Relaxed surfaces of LaAl2 (Fd-3m)

Miller indices refer to the conventional cell with roughly a = 8.1 Å. A slab's termination, or an adsorbate's site, needn't be the most stable one. Unless it was free, the lattice is the bulk crystal's, which may come from another functional.

A (110) slab with La5 beyond the crystal's formula (26 Al and 18 La atoms), relaxed in r2SCAN:
44
Lattice="8.1204 0 0 0 11.484 0 0 0 24.253" pbc="T T F"
La 4.027 0.015 7.027
La 1.13 4.26 7.837
La 6.978 7.213 7.823
La 7.17 1.539 7.886
Al 4.15 3.04 7.929
Al 3.974 8.455 7.911
La 0.957 9.963 7.864
Al 4.055 5.745 8.005
Al 2.06 1.434 9.193
Al 1.991 7.127 9.24
Al 6.048 10.065 9.155
Al 6.133 4.355 9.264
Al 8.109 0.011 10.626
Al 0.014 5.735 10.631
Al 8.073 8.613 10.607
La 5.126 1.425 10.682
Al 0.045 2.876 10.662
La 2.995 10.062 10.669
La 3.027 4.318 10.826
La 5.101 7.171 10.805
Al 2.03 1.435 12.126
Al 2.03 7.177 12.126
Al 6.068 10.069 12.1
Al 6.112 4.286 12.153
La 7.079 7.184 13.448
La 1.033 10.037 13.427
La 7.055 1.446 13.571
Al 4.072 2.86 13.627
La 1.066 4.293 13.584
Al 4.108 5.742 13.646
Al 4.047 8.62 13.622
Al 4.016 11.479 13.591
Al 2.07 7.228 15.013
Al 6.048 10 14.989
Al 2 1.437 15.06
Al 6.133 4.29 15.098
Al 0.005 8.61 16.248
Al 0.086 5.9 16.342
Al 8.031 11.315 16.324
La 5.011 1.332 16.367
La 3.103 4.392 16.389
La 5.202 7.141 16.43
La 2.93 10.095 16.416
La 0.034 2.856 17.226

A (110) slab with La beyond the crystal's formula (18 Al and 10 La atoms), relaxed in r2SCAN:
28
Lattice="5.742 0 0 0 8.1204 0 0 0 27.124" pbc="T T F"
La 1.435 1.093 7.868
Al 0 4.06 7.924
Al 2.871 4.06 7.924
La 4.306 7.027 7.868
Al 4.306 2.023 9.197
Al 1.435 6.097 9.197
Al 0 0 10.637
Al 2.871 0 10.637
La 1.435 3.016 10.741
La 4.306 5.104 10.741
Al 4.306 2.009 12.111
Al 1.435 6.112 12.111
La 1.435 1.03 13.562
Al 0 4.06 13.562
Al 2.871 4.06 13.562
La 4.306 7.09 13.562
Al 4.306 2.009 15.013
Al 1.435 6.112 15.013
La 1.435 3.016 16.383
La 4.306 5.104 16.383
Al 0 0 16.487
Al 2.871 0 16.487
Al 4.306 2.023 17.927
Al 1.435 6.097 17.927
Al 0 4.06 19.2
Al 2.871 4.06 19.2
La 1.435 1.093 19.256
La 4.306 7.027 19.256

A (110) slab with La4 beyond the crystal's formula (32 Al and 20 La atoms), relaxed in r2SCAN:
52
Lattice="5.742 0 0 0 16.2408 0 0 0 29.995" pbc="T T F"
La 1.435 0.926 7.979
La 4.306 15.346 7.962
Al 4.306 2.022 9.226
Al 1.435 14.228 9.219
La 1.435 3.054 10.698
La 4.306 5.111 10.701
La 1.435 11.128 10.686
La 4.306 13.172 10.677
Al 2.873 16.235 10.709
Al 5.74 16.235 10.709
Al 0.003 8.115 10.79
Al 2.868 8.115 10.79
Al 4.306 2.036 12.114
Al 1.435 6.121 12.098
Al 4.306 10.115 12.087
Al 1.435 14.198 12.102
Al 0.002 4.051 13.525
Al 2.869 4.051 13.525
Al 2.873 12.186 13.505
Al 5.74 12.186 13.505
La 1.435 1.01 13.607
La 4.306 7.062 13.611
La 1.435 9.174 13.603
La 4.306 15.225 13.601
Al 4.306 2.023 15.014
Al 1.435 6.09 14.997
Al 4.306 10.157 14.981
Al 1.435 14.211 14.997
La 1.435 3.007 16.392
La 4.306 5.118 16.384
La 1.435 11.17 16.388
La 4.306 13.196 16.394
Al 0.002 8.13 16.47
Al 2.869 8.13 16.47
Al 2.873 16.235 16.49
Al 5.74 16.235 16.49
Al 4.306 2.065 17.908
Al 1.435 6.06 17.897
Al 4.306 10.145 17.881
Al 1.435 14.224 17.893
Al 0.003 4.066 19.205
Al 2.868 4.066 19.205
La 1.435 1.053 19.309
La 4.306 7.069 19.294
La 1.435 9.126 19.297
Al 2.873 12.187 19.286
Al 5.74 12.187 19.286
La 4.306 15.249 19.318
Al 4.306 10.158 20.769
Al 1.435 14.193 20.776
La 1.435 11.255 22.016
La 4.306 13.075 22.033

A (110) slab with La4 beyond the crystal's formula (32 Al and 20 La atoms), relaxed in r2SCAN:
52
Lattice="5.742 0 0 0 16.2408 0 0 0 27.124" pbc="T T F"
La 1.435 9.204 7.841
La 4.306 15.157 7.841
Al 0 12.181 7.908
Al 2.871 12.181 7.908
La 1.435 1.053 8.013
La 4.306 7.068 8.013
Al 4.306 1.969 9.222
Al 1.435 6.151 9.222
Al 4.306 10.127 9.159
Al 1.435 14.234 9.159
La 1.435 3.084 10.661
La 4.306 5.037 10.661
Al 0.004 8.139 10.655
Al 2.867 8.139 10.655
La 1.435 11.176 10.734
La 4.306 13.185 10.734
Al 2.875 16.222 10.655
Al 5.738 16.222 10.655
Al 4.306 2.009 12.107
Al 1.435 6.111 12.107
Al 4.306 10.134 12.118
Al 1.435 14.227 12.118
La 1.435 1.031 13.562
Al 0 4.06 13.562
Al 2.871 4.06 13.562
La 4.306 7.09 13.562
La 1.435 9.16 13.562
Al 0 12.181 13.562
Al 2.871 12.181 13.562
La 4.306 15.202 13.562
Al 4.306 2.009 15.017
Al 1.435 6.111 15.017
Al 4.306 10.134 15.006
Al 1.435 14.227 15.006
La 1.435 11.176 16.39
La 4.306 13.185 16.39
La 1.435 3.084 16.463
La 4.306 5.037 16.463
Al 0.004 8.139 16.469
Al 2.867 8.139 16.469
Al 2.875 16.222 16.469
Al 5.738 16.222 16.469
Al 4.306 1.969 17.902
Al 1.435 6.151 17.902
Al 4.306 10.127 17.965
Al 1.435 14.234 17.965
La 1.435 1.053 19.111
La 4.306 7.068 19.111
Al 0 12.181 19.216
Al 2.871 12.181 19.216
La 1.435 9.204 19.283
La 4.306 15.157 19.283

A (110) slab with La beyond the crystal's formula (30 Al and 16 La atoms), relaxed in r2SCAN:
46
Lattice="5.742 0 0 0 16.2408 0 0 0 27.124" pbc="T T F"
Al 4.306 1.941 8.113
La 1.435 2.981 9.115
La 1.435 11.094 9.237
La 4.306 5.089 9.263
Al 0.009 8.103 9.337
Al 2.862 8.103 9.337
La 4.306 13.284 9.278
Al 0.026 0.105 9.454
Al 2.845 0.105 9.454
Al 4.306 10.163 10.547
Al 1.435 6.084 10.626
Al 1.435 14.235 10.59
Al 4.306 2.046 10.819
Al 2.878 12.191 11.999
Al 5.735 12.191 11.999
Al 0.008 4.055 12.096
Al 2.863 4.055 12.096
La 4.306 7.049 12.148
La 1.435 9.145 12.158
La 4.306 15.202 12.187
La 1.435 1.05 12.309
Al 4.306 10.134 13.485
Al 4.306 2.046 13.639
Al 1.435 6.09 13.562
Al 1.435 14.211 13.562
La 1.435 11.13 14.815
La 4.306 13.22 14.937
La 1.435 3.036 14.966
La 4.306 5.132 14.976
Al 0.008 8.125 15.028
Al 2.863 8.125 15.028
Al 2.878 16.23 15.125
Al 5.735 16.23 15.125
Al 4.306 10.135 16.305
Al 1.435 6.097 16.498
Al 1.435 14.186 16.534
Al 4.306 2.017 16.577
Al 0.026 12.076 17.67
Al 2.845 12.076 17.67
Al 0.009 4.078 17.787
Al 2.862 4.078 17.787
La 4.306 15.138 17.846
La 1.435 1.087 17.886
La 4.306 7.092 17.861
La 1.435 9.199 18.009
Al 4.306 10.239 19.011

A (110) slab with La8 beyond the crystal's formula (24 Al and 20 La atoms), relaxed in r2SCAN:
44
Lattice="5.742 0 0 0 16.2408 0 0 0 24.253" pbc="T T F"
La 5.707 4.023 6.986
La 2.906 12.144 6.986
La 1.611 0.98 7.839
La 1.26 9.101 7.839
La 4.115 7.133 7.85
La 4.498 15.254 7.85
Al 2.844 4.057 8.035
Al 0.027 12.178 8.035
Al 4.419 2.028 9.205
Al 1.276 6.081 9.195
Al 4.194 10.148 9.205
Al 1.595 14.202 9.195
Al 2.97 0.015 10.619
Al 2.771 8.096 10.612
Al 5.643 8.135 10.619
Al 0.1 16.216 10.612
La 1.416 3.02 10.764
La 4.248 5.095 10.757
La 1.455 11.141 10.764
La 4.365 13.215 10.757
Al 4.306 2.03 12.126
Al 1.364 6.09 12.126
Al 4.306 10.151 12.126
Al 1.507 14.211 12.126
La 1.455 1.04 13.489
La 4.248 7.086 13.496
La 1.416 9.16 13.489
La 4.365 15.206 13.496
Al 5.643 4.045 13.634
Al 2.771 4.085 13.641
Al 0.1 12.205 13.641
Al 2.97 12.166 13.634
Al 4.194 2.032 15.048
Al 4.419 10.153 15.048
Al 1.276 6.099 15.058
Al 1.595 14.22 15.058
Al 0.027 0.003 16.218
Al 2.844 8.123 16.218
La 1.26 3.08 16.414
La 4.115 5.047 16.403
La 1.611 11.2 16.414
La 4.498 13.168 16.403
La 2.906 0.037 17.267
La 5.707 8.157 17.267

A (110) slab (20 Al and 10 La atoms), relaxed in r2SCAN:
30
Lattice="5.742 0 0 0 8.1204 0 0 0 29.995" pbc="T T F"
Al 4.306 2.086 8.078
La 1.435 1.063 9.084
La 4.306 7.075 9.251
Al 0.025 3.955 9.388
Al 2.846 3.955 9.388
Al 1.435 6.062 10.578
Al 4.306 2.001 10.77
La 4.306 5.122 12.119
Al 0.007 8.115 12.065
Al 2.864 8.115 12.065
La 1.435 3.002 12.239
Al 1.435 6.095 13.518
Al 4.306 2.005 13.565
La 1.435 1.001 15
Al 0 4.06 14.997
Al 2.871 4.06 14.997
La 4.306 7.12 14.995
Al 1.435 6.115 16.43
Al 4.306 2.025 16.477
La 4.306 5.119 17.756
Al 2.878 0.006 17.93
Al 5.735 0.006 17.93
La 1.435 2.999 17.876
Al 1.435 6.119 19.225
Al 4.306 2.058 19.417
Al 2.896 4.165 20.607
Al 5.717 4.165 20.607
La 1.435 1.046 20.744
La 4.306 7.057 20.911
Al 1.435 6.035 21.917

A (110) slab with La6 beyond the crystal's formula (28 Al and 20 La atoms), relaxed in r2SCAN:
48
Lattice="5.742 0 0 0 16.2408 0 0 0 29.995" pbc="T T F"
La 1.435 0.966 8.021
La 4.306 15.39 7.983
Al 1.435 14.258 9.237
Al 4.306 2.05 9.282
La 4.306 13.151 10.648
Al 2.877 0.004 10.733
Al 5.736 0.004 10.733
La 1.435 11.303 10.729
La 1.435 3.078 10.755
La 4.306 4.946 10.825
Al 1.435 6.025 12.134
Al 4.306 10.208 12.05
Al 1.435 14.221 12.118
Al 4.306 2.022 12.173
La 4.306 7.095 13.498
La 1.435 9.124 13.485
Al 0.002 12.19 13.497
Al 2.869 12.19 13.497
La 1.435 0.995 13.629
Al 2.876 4.046 13.619
Al 5.737 4.046 13.619
La 4.306 15.242 13.615
Al 4.306 10.153 14.905
Al 1.435 6.09 14.997
Al 1.435 14.211 14.997
Al 4.306 2.028 15.09
Al 2.876 8.134 16.376
Al 5.737 8.134 16.376
La 1.435 11.186 16.366
La 4.306 13.179 16.38
La 1.435 3.056 16.51
La 4.306 5.086 16.497
Al 0.002 16.231 16.498
Al 2.869 16.231 16.498
Al 4.306 10.159 17.822
Al 4.306 1.973 17.945
Al 1.435 6.155 17.861
Al 1.435 14.201 17.877
La 4.306 7.234 19.17
La 1.435 9.102 19.24
La 1.435 0.878 19.266
Al 2.877 12.177 19.262
Al 5.736 12.177 19.262
La 4.306 15.27 19.347
Al 4.306 10.131 20.713
Al 1.435 14.164 20.758
La 1.435 11.214 21.974
La 4.306 13.032 22.012

A (110) slab with La3 beyond the crystal's formula (18 Al and 12 La atoms), relaxed in r2SCAN:
30
Lattice="5.742 0 0 0 8.1204 0 0 0 29.995" pbc="T T F"
La 1.435 1.058 8
La 4.306 7.062 8
Al 4.306 1.934 9.213
Al 1.435 6.186 9.213
La 1.435 3.139 10.638
La 4.306 4.982 10.638
Al 0 0 10.689
Al 2.871 0 10.689
Al 4.306 2.017 12.118
Al 1.435 6.103 12.118
La 1.435 1.041 13.561
Al 0 4.06 13.556
Al 2.871 4.06 13.556
La 4.306 7.08 13.561
Al 4.306 2.03 14.997
Al 1.435 6.09 14.997
Al 0 0 16.439
Al 2.871 0 16.439
La 1.435 3.019 16.434
La 4.306 5.101 16.434
Al 4.306 2.043 17.877
Al 1.435 6.077 17.877
Al 0 4.06 19.306
Al 2.871 4.06 19.306
La 1.435 0.921 19.357
La 4.306 7.199 19.357
Al 4.306 2.126 20.782
Al 1.435 5.994 20.782
La 1.435 3.002 21.995
La 4.306 5.118 21.995

A (110) slab with Al2 beyond the crystal's formula (34 Al and 16 La atoms), relaxed in r2SCAN:
50
Lattice="8.1204 0 0 0 11.484 0 0 0 27.124" pbc="T T F"
Al 6.194 10.048 8.049
Al 1.943 1.469 8.066
Al 1.943 7.144 8.066
La 3.043 10.048 9.031
La 2.972 4.306 9.108
La 5.094 1.4 9.16
La 5.094 7.213 9.16
Al 0.012 0.004 9.304
Al 0.012 8.609 9.304
Al 0.084 2.901 9.417
Al 0.084 5.712 9.417
Al 6.139 4.306 10.6
Al 6.082 10.048 10.727
Al 2.038 1.443 10.751
Al 2.038 7.17 10.751
Al 4.08 2.868 12.049
Al 4.08 5.745 12.049
Al 4.055 8.616 12.073
Al 4.055 11.481 12.073
La 7.07 1.435 12.166
La 7.07 7.178 12.166
La 1.033 10.048 12.188
La 1.07 4.306 12.265
Al 2.03 1.413 13.562
Al 6.09 4.306 13.562
Al 2.03 7.2 13.562
Al 6.09 10.048 13.562
La 2.99 4.306 14.859
La 3.027 10.048 14.936
La 5.11 1.435 14.957
La 5.11 7.178 14.957
Al 8.101 2.868 15.075
Al 8.101 5.745 15.075
Al 0.005 8.616 15.051
Al 0.005 11.481 15.051
Al 2.022 1.443 16.373
Al 2.022 7.17 16.373
Al 6.099 10.048 16.397
Al 6.042 4.306 16.524
Al 3.976 2.901 17.707
Al 3.976 5.712 17.707
Al 4.048 0.004 17.82
Al 4.048 8.609 17.82
La 7.086 1.4 17.964
La 1.088 4.306 18.016
La 7.086 7.213 17.964
La 1.017 10.048 18.093
Al 2.117 1.469 19.058
Al 2.117 7.144 19.058
Al 5.987 10.048 19.075

A (110) slab with Al2 beyond the crystal's formula (30 Al and 14 La atoms), relaxed in r2SCAN:
44
Lattice="5.742 0 0 0 16.2408 0 0 0 24.253" pbc="T T F"
La 1.435 1.126 7.831
La 1.435 8.995 7.753
La 4.306 15.108 7.822
Al 2.885 12.104 7.911
Al 5.728 12.104 7.911
Al 2.881 4.151 7.959
Al 5.732 4.151 7.959
Al 4.306 7.391 8.445
Al 1.435 14.191 9.124
Al 4.306 2.06 9.166
Al 4.306 10.112 9.234
Al 1.435 6.064 9.322
Al 0.001 0.016 10.582
Al 2.87 0.016 10.582
La 1.435 3.065 10.742
Al 0.026 8.125 10.702
Al 2.845 8.125 10.702
La 1.435 11.078 10.678
La 4.306 13.236 10.74
La 4.306 5.135 10.789
Al 4.306 2.03 12.126
Al 4.306 10.151 12.126
Al 1.435 14.198 12.065
Al 1.435 6.103 12.188
La 1.435 0.995 13.511
La 4.306 7.065 13.513
La 4.306 15.166 13.464
La 1.435 9.223 13.575
Al 0.026 12.176 13.551
Al 2.845 12.176 13.551
Al 0.001 4.045 13.671
Al 2.87 4.045 13.671
Al 1.435 14.237 14.931
Al 4.306 10.189 15.019
Al 4.306 2 15.087
Al 1.435 6.11 15.129
Al 4.306 12.91 15.808
Al 2.885 8.197 16.342
Al 5.728 8.197 16.342
Al 2.881 16.15 16.294
Al 5.732 16.15 16.294
La 1.435 2.934 16.422
La 4.306 5.193 16.431
La 1.435 11.306 16.5
